Relaxed point defects in HfTa5Mo6 (Immm)

Each is one defect in a periodic cell, named by the atoms that it adds and removes. Nearby atoms may have rearranged, and its site needn't be the most stable one. Unless it was free, the lattice is the bulk crystal's, which may come from another functional.

Mg in place of one Hf atom (Hf4MgMo30Ta25), relaxed in r2SCAN:
60
Lattice="6.8493 3.2309 -6.8516 6.8493 3.2309 6.8516 -4.5662 -12.9238 0" pbc="T T T"
Mo 2.288 -8.071 -4.552
Ta 4.572 -6.464 -4.563
Ta 4.566 -3.231 -4.561
Ta 4.56 0.002 -4.563
Mo 6.845 1.609 -4.552
Mo 2.287 -4.878 -4.538
Mo 6.846 -1.584 -4.538
Mo 0.013 -8.086 -2.319
Mo 4.568 -8.095 -2.311
Ta 6.869 -6.466 -2.269
Ta 2.287 -6.446 -2.271
Mo 4.576 -4.831 -2.301
Ta 2.275 -3.217 -2.284
Ta 6.858 -3.245 -2.284
Mo 4.557 -1.631 -2.301
Ta 2.264 0.004 -2.269
Ta 6.845 -0.016 -2.271
Mo 4.565 1.633 -2.311
Mo 9.12 1.624 -2.319
Ta 6.849 3.231 -2.298
Mo -2.29 -11.272 0
Ta 0.017 -9.678 0
Mo -2.276 -8.116 0
Mo 2.285 -8.101 0
Hf 4.582 -6.469 0
Hf -0.004 -6.446 0
Mo 2.283 -4.795 0
Mo 6.863 -4.823 0
Ta 9.14 -3.264 0
Ta -0.008 -3.198 0
Ta 4.566 -3.231 0
Mo 6.849 -1.666 0
Mo 2.27 -1.639 0
Mg 0 0 0
Hf 4.55 0.007 0
Hf 9.137 -0.016 0
Mo 6.848 1.639 0
Mo 11.408 1.654 0
Ta 9.116 3.216 0
Mo 11.423 4.81 0
Mo 0.013 -8.086 2.319
Mo 4.568 -8.095 2.311
Ta 6.869 -6.466 2.269
Ta 2.287 -6.446 2.271
Mo 4.576 -4.831 2.301
Ta 2.275 -3.217 2.284
Ta 6.858 -3.245 2.284
Mo 4.557 -1.631 2.301
Ta 2.264 0.004 2.269
Ta 6.845 -0.016 2.271
Mo 4.565 1.633 2.311
Mo 9.12 1.624 2.319
Ta 6.849 3.231 2.298
Mo 2.287 -4.878 4.538
Mo 6.846 -1.584 4.538
Mo 2.288 -8.071 4.552
Ta 4.572 -6.464 4.563
Ta 4.566 -3.231 4.561
Ta 4.56 0.002 4.563
Mo 6.845 1.609 4.552

Mg in place of one Ta atom (Hf5MgMo30Ta24), relaxed in r2SCAN:
60
Lattice="6.8493 3.2309 -6.8516 6.8493 3.2309 6.8516 -4.5662 -12.9238 0" pbc="T T T"
Hf 6.854 3.233 -6.841
Mo 2.291 -8.043 -4.553
Ta 4.578 -6.458 -4.571
Ta 4.57 -3.229 -4.567
Ta 4.564 0 -4.57
Mo 6.85 1.586 -4.552
Mo 2.293 -4.871 -4.543
Mo 6.848 -1.586 -4.544
Mo -0.009 -8.089 -2.315
Mo 4.591 -8.077 -2.312
Ta 2.296 -6.492 -2.283
Ta 6.867 -6.441 -2.284
Mo 4.575 -4.833 -2.309
Ta 2.292 -3.251 -2.285
Ta 6.848 -3.206 -2.285
Mo 4.566 -1.623 -2.309
Ta 2.274 -0.017 -2.284
Ta 6.845 0.035 -2.283
Mo 4.551 1.62 -2.313
Mo 9.15 1.631 -2.314
Mg 6.854 3.234 -2.28
Mo -2.278 -11.275 0
Ta 0.019 -9.693 -0.011
Mo -2.274 -8.106 -0.009
Mo 2.293 -8.101 0.029
Hf 0.013 -6.472 0.001
Hf 4.576 -6.462 0.006
Mo 2.291 -4.826 0.002
Mo 6.86 -4.804 0.007
Ta 0.002 -3.243 -0.017
Ta 4.57 -3.228 0.005
Ta 9.139 -3.214 -0.017
Mo 2.281 -1.653 0.007
Mo 6.849 -1.631 0.003
Hf 4.565 0.005 0.005
Hf 9.128 0.015 0.002
Mo 6.846 1.644 0.028
Mo 11.414 1.648 -0.008
Ta 9.122 3.237 -0.011
Mo 11.419 4.817 0.001
Mo 0.012 -8.084 2.307
Mo 4.574 -8.095 2.313
Ta 6.874 -6.465 2.301
Ta 2.288 -6.446 2.303
Mo 4.578 -4.831 2.318
Ta 2.279 -3.219 2.287
Ta 6.862 -3.238 2.287
Mo 4.563 -1.627 2.318
Ta 2.268 0.008 2.301
Ta 6.852 -0.012 2.303
Mo 4.568 1.637 2.312
Mo 9.129 1.627 2.307
Ta 6.853 3.233 2.285
Mo 2.287 -8.054 4.545
Mo 2.282 -4.843 4.542
Mo 6.858 -1.614 4.542
Mo 6.853 1.596 4.545
Ta 4.582 -6.466 4.565
Ta 4.57 -3.229 4.565
Ta 4.559 0.008 4.565

Mg in place of one Mo atom (Hf5MgMo29Ta25), relaxed in r2SCAN:
60
Lattice="6.8493 3.2309 -6.8516 6.8493 3.2309 6.8516 -4.5662 -12.9238 0" pbc="T T T"
Ta 4.57 -6.464 -4.564
Mo 2.284 -4.855 -4.557
Ta 4.572 -3.234 -4.566
Ta 4.564 0.002 -4.564
Mo 6.849 1.594 -4.556
Mo 2.28 -8.063 -4.541
Mo 6.855 -1.604 -4.541
Mo 0.013 -8.098 -2.299
Mo 4.551 -8.093 -2.298
Ta 6.843 -6.458 -2.286
Ta 2.283 -6.431 -2.332
Mo 4.567 -4.83 -2.311
Ta 2.288 -3.234 -2.287
Ta 6.849 -3.227 -2.29
Mo 4.57 -1.63 -2.31
Ta 2.281 -0.004 -2.296
Ta 6.847 0.008 -2.285
Mo 4.561 1.629 -2.315
Mo 9.132 1.633 -2.312
Ta 6.845 3.206 -2.327
Mo -2.293 -11.291 0
Ta -0.052 -9.732 0
Mo -2.276 -8.112 0
Mg 2.282 -8.117 0
Hf -0.033 -6.44 0
Hf 4.592 -6.436 0
Mo 2.286 -4.831 0
Mo 6.858 -4.802 0
Ta 0.009 -3.232 0
Ta 4.567 -3.232 0
Ta 9.129 -3.23 0
Mo 2.29 -1.652 0
Mo 6.842 -1.64 0
Hf 0.004 0.002 0
Hf 4.567 0.004 0
Hf 9.125 0.002 0
Mo 11.417 1.645 0
Mo 6.847 1.687 0
Ta 9.19 3.197 0
Mo 11.411 4.819 0
Mo 0.013 -8.098 2.299
Mo 4.551 -8.093 2.298
Ta 6.843 -6.458 2.286
Ta 2.283 -6.431 2.332
Mo 4.567 -4.83 2.311
Ta 2.288 -3.234 2.287
Ta 6.849 -3.227 2.29
Mo 4.57 -1.63 2.31
Ta 2.281 -0.004 2.296
Ta 6.847 0.008 2.285
Mo 4.561 1.629 2.315
Mo 9.132 1.633 2.312
Ta 6.845 3.206 2.327
Mo 2.28 -8.063 4.541
Mo 6.855 -1.604 4.541
Ta 4.57 -6.464 4.564
Mo 2.284 -4.855 4.557
Ta 4.572 -3.234 4.566
Ta 4.564 0.002 4.564
Mo 6.849 1.594 4.556
